Relaxed surfaces of FeGaO3 (P21/m)

Miller indices refer to the conventional cell with roughly a = 12.4 Å, b = 3.1 Å, c = 5.9 Å, beta = 103.6°. A slab's termination, or an adsorbate's site, needn't be the most stable one. Unless it was free, the lattice is the bulk crystal's, which may come from another functional.

A (100) slab with OH added as an adsorbate (8 Fe, 8 Ga, 1 H and 25 O atoms, net moment 1 μB), relaxed in r2SCAN with the first 26 atoms held:
42
Lattice="5.85 0 0 -0.0325 6.1032 0 0 0 24.3765" pbc="T T F"
O 0.488 2.215 5.917
O 3.797 2.211 5.937
O 0.472 5.267 5.917
O 3.781 5.263 5.937
Fe 5.075 0.785 6.166
Fe 5.059 3.836 6.166
Fe 2.137 2.252 6.801
Fe 2.12 5.304 6.801
O 2.132 0.716 7.887
O 2.116 3.768 7.887
O 5.099 0.724 8.103
O 5.083 3.776 8.103
Ga 5.063 2.25 9.125
Ga 5.047 5.301 9.125
Ga 2.227 0.718 9.831
Ga 2.211 3.77 9.831
O 0.84 2.245 10.028
O 3.433 2.248 9.962
O 0.824 5.296 10.028
O 3.417 5.299 9.962
O 2.023 0.718 11.849
O 2.006 3.77 11.849
O 5.28 0.715 11.915
O 5.263 3.767 11.915
Ga 0.636 2.245 12.046
Ga 0.62 5.297 12.046
Ga 3.65 0.684 12.78
Ga 3.636 3.787 12.782
O 3.609 2.235 13.755
O 3.601 5.287 13.873
O 0.725 2.26 13.96
O 0.738 5.299 13.979
Fe 0.704 0.727 15.024
Fe 0.753 3.769 15.033
Fe 3.637 2.17 15.676
O 4.846 0.625 15.829
O 2.245 0.986 15.933
O 4.969 3.666 15.875
O 2.439 3.89 15.909
Fe 3.68 5.211 15.89
O 3.614 5.402 17.665
H 2.947 4.791 18.004

A (100) slab with OH added as an adsorbate (8 Fe, 8 Ga, 1 H and 25 O atoms, net moment 1 μB), relaxed in r2SCAN with the first 26 atoms held:
42
Lattice="5.85 0 0 -0.0325 6.1032 0 0 0 24.3765" pbc="T T F"
O 0.488 2.215 5.917
O 3.797 2.211 5.937
O 0.472 5.267 5.917
O 3.781 5.263 5.937
Fe 5.075 0.785 6.166
Fe 5.059 3.836 6.166
Fe 2.137 2.252 6.801
Fe 2.12 5.304 6.801
O 2.132 0.716 7.887
O 2.116 3.768 7.887
O 5.099 0.724 8.103
O 5.083 3.776 8.103
Ga 5.063 2.25 9.125
Ga 5.047 5.301 9.125
Ga 2.227 0.718 9.831
Ga 2.211 3.77 9.831
O 0.84 2.245 10.028
O 3.433 2.248 9.962
O 0.824 5.296 10.028
O 3.417 5.299 9.962
O 2.023 0.718 11.849
O 2.006 3.77 11.849
O 5.28 0.715 11.915
O 5.263 3.767 11.915
Ga 0.636 2.245 12.046
Ga 0.62 5.297 12.046
Ga 3.65 0.709 12.73
Ga 3.633 3.761 12.724
O 3.566 5.282 13.715
O 3.61 2.239 13.758
O 0.736 2.247 13.961
O 0.736 5.311 14.058
Fe 0.726 3.731 15.145
Fe 0.761 0.763 15.161
Fe 3.741 2.191 15.654
Fe 3.601 5.258 15.65
O 4.82 0.573 15.761
O 4.801 3.911 15.834
O 2.503 0.64 15.916
O 2.437 3.901 15.95
O 0.605 2.2 16.584
H 1.321 2.226 17.223

A (100) slab (8 Fe, 8 Ga and 24 O atoms), relaxed in r2SCAN with the first 26 atoms held:
40
Lattice="5.85 0 0 -0.0325 6.1032 0 0 0 24.3765" pbc="T T F"
O 0.488 2.215 5.917
O 3.797 2.211 5.937
O 0.472 5.267 5.917
O 3.781 5.263 5.937
Fe 5.075 0.785 6.166
Fe 5.059 3.836 6.166
Fe 2.137 2.252 6.801
Fe 2.12 5.304 6.801
O 2.132 0.716 7.887
O 2.116 3.768 7.887
O 5.099 0.724 8.103
O 5.083 3.776 8.103
Ga 5.063 2.25 9.125
Ga 5.047 5.301 9.125
Ga 2.227 0.718 9.831
Ga 2.211 3.77 9.831
O 0.84 2.245 10.028
O 3.433 2.248 9.962
O 0.824 5.296 10.028
O 3.417 5.299 9.962
O 2.023 0.718 11.849
O 2.006 3.77 11.849
O 5.28 0.715 11.915
O 5.263 3.767 11.915
Ga 0.636 2.245 12.046
Ga 0.62 5.297 12.046
Ga 3.65 0.714 12.751
Ga 3.634 3.765 12.751
O 3.614 2.239 13.773
O 3.598 5.291 13.773
O 0.732 2.246 13.991
O 0.715 5.297 13.99
Fe 0.727 0.709 15.075
Fe 0.711 3.761 15.077
Fe 3.638 2.179 15.71
Fe 3.621 5.231 15.71
O 4.916 0.751 15.939
O 4.899 3.803 15.94
O 2.377 0.747 15.958
O 2.36 3.799 15.96

A (100) slab (8 Fe, 8 Ga and 24 O atoms), relaxed in HSE06+D4 with the first 26 atoms held:
40
Lattice="5.85 0 0 -0.0325 6.1032 0 0 0 24.3765" pbc="T T F"
O 0.488 2.215 5.917
O 3.797 2.211 5.937
O 0.472 5.267 5.917
O 3.781 5.263 5.937
Fe 5.075 0.785 6.166
Fe 5.059 3.836 6.166
Fe 2.137 2.252 6.801
Fe 2.12 5.304 6.801
O 2.132 0.716 7.887
O 2.116 3.768 7.887
O 5.099 0.724 8.103
O 5.083 3.776 8.103
Ga 5.063 2.25 9.125
Ga 5.047 5.301 9.125
Ga 2.227 0.718 9.831
Ga 2.211 3.77 9.831
O 0.84 2.245 10.028
O 3.433 2.248 9.962
O 0.824 5.296 10.028
O 3.417 5.299 9.962
O 2.023 0.718 11.849
O 2.006 3.77 11.849
O 5.28 0.715 11.915
O 5.263 3.767 11.915
Ga 0.636 2.245 12.046
Ga 0.62 5.297 12.046
Ga 3.65 0.716 12.73
Ga 3.634 3.768 12.73
O 3.615 2.242 13.745
O 3.599 5.293 13.745
O 0.733 2.25 13.97
O 0.717 5.301 13.97
Fe 0.727 0.718 15.046
Fe 0.711 3.769 15.046
Fe 3.637 2.207 15.668
Fe 3.621 5.258 15.668
O 2.378 0.742 15.925
O 4.914 0.746 15.904
O 2.362 3.794 15.925
O 4.897 3.797 15.904

A (100) slab with OH added as an adsorbate (8 Fe, 8 Ga, 1 H and 25 O atoms, net moment 1 μB), relaxed in HSE06+D4 with the first 26 atoms held:
42
Lattice="5.85 0 0 -0.0325 6.1032 0 0 0 24.3765" pbc="T T F"
O 0.488 2.215 5.917
O 3.797 2.211 5.937
O 0.472 5.267 5.917
O 3.781 5.263 5.937
Fe 5.075 0.785 6.166
Fe 5.059 3.836 6.166
Fe 2.137 2.252 6.801
Fe 2.12 5.304 6.801
O 2.132 0.716 7.887
O 2.116 3.768 7.887
O 5.099 0.724 8.103
O 5.083 3.776 8.103
Ga 5.063 2.25 9.125
Ga 5.047 5.301 9.125
Ga 2.227 0.718 9.831
Ga 2.211 3.77 9.831
O 0.84 2.245 10.028
O 3.433 2.248 9.962
O 0.824 5.296 10.028
O 3.417 5.299 9.962
O 2.023 0.718 11.849
O 2.006 3.77 11.849
O 5.28 0.715 11.915
O 5.263 3.767 11.915
Ga 0.636 2.245 12.046
Ga 0.62 5.297 12.046
Ga 3.65 0.686 12.759
Ga 3.636 3.788 12.759
O 3.609 2.238 13.725
O 0.731 2.256 13.941
O 3.602 5.288 13.851
O 0.74 5.297 13.953
Fe 0.715 0.725 14.997
Fe 0.747 3.771 15.002
Fe 3.64 2.186 15.633
O 4.853 0.623 15.799
O 4.961 3.665 15.836
Fe 3.675 5.229 15.839
O 2.273 0.945 15.895
O 2.435 3.887 15.881
O 3.633 5.37 17.608
H 2.955 4.759 17.922

A (100) slab with OH added as an adsorbate (8 Fe, 8 Ga, 1 H and 25 O atoms, net moment 1 μB), relaxed in HSE06+D4 with the first 26 atoms held:
42
Lattice="5.85 0 0 -0.0325 6.1032 0 0 0 24.3765" pbc="T T F"
O 0.488 2.215 5.917
O 3.797 2.211 5.937
O 0.472 5.267 5.917
O 3.781 5.263 5.937
Fe 5.075 0.785 6.166
Fe 5.059 3.836 6.166
Fe 2.137 2.252 6.801
Fe 2.12 5.304 6.801
O 2.132 0.716 7.887
O 2.116 3.768 7.887
O 5.099 0.724 8.103
O 5.083 3.776 8.103
Ga 5.063 2.25 9.125
Ga 5.047 5.301 9.125
Ga 2.227 0.718 9.831
Ga 2.211 3.77 9.831
O 0.84 2.245 10.028
O 3.433 2.248 9.962
O 0.824 5.296 10.028
O 3.417 5.299 9.962
O 2.023 0.718 11.849
O 2.006 3.77 11.849
O 5.28 0.715 11.915
O 5.263 3.767 11.915
Ga 0.636 2.245 12.046
Ga 0.62 5.297 12.046
Ga 3.65 0.713 12.708
Ga 3.633 3.766 12.704
O 3.612 2.242 13.739
O 3.57 5.289 13.691
O 0.738 2.247 13.937
O 0.737 5.303 14.023
Fe 0.755 0.766 15.113
Fe 0.729 3.728 15.11
Fe 3.722 2.216 15.621
Fe 3.605 5.276 15.611
O 4.808 0.575 15.753
O 4.794 3.924 15.798
O 2.501 0.624 15.896
O 2.458 3.9 15.913
O 0.603 2.223 16.535
H 1.268 2.237 17.221
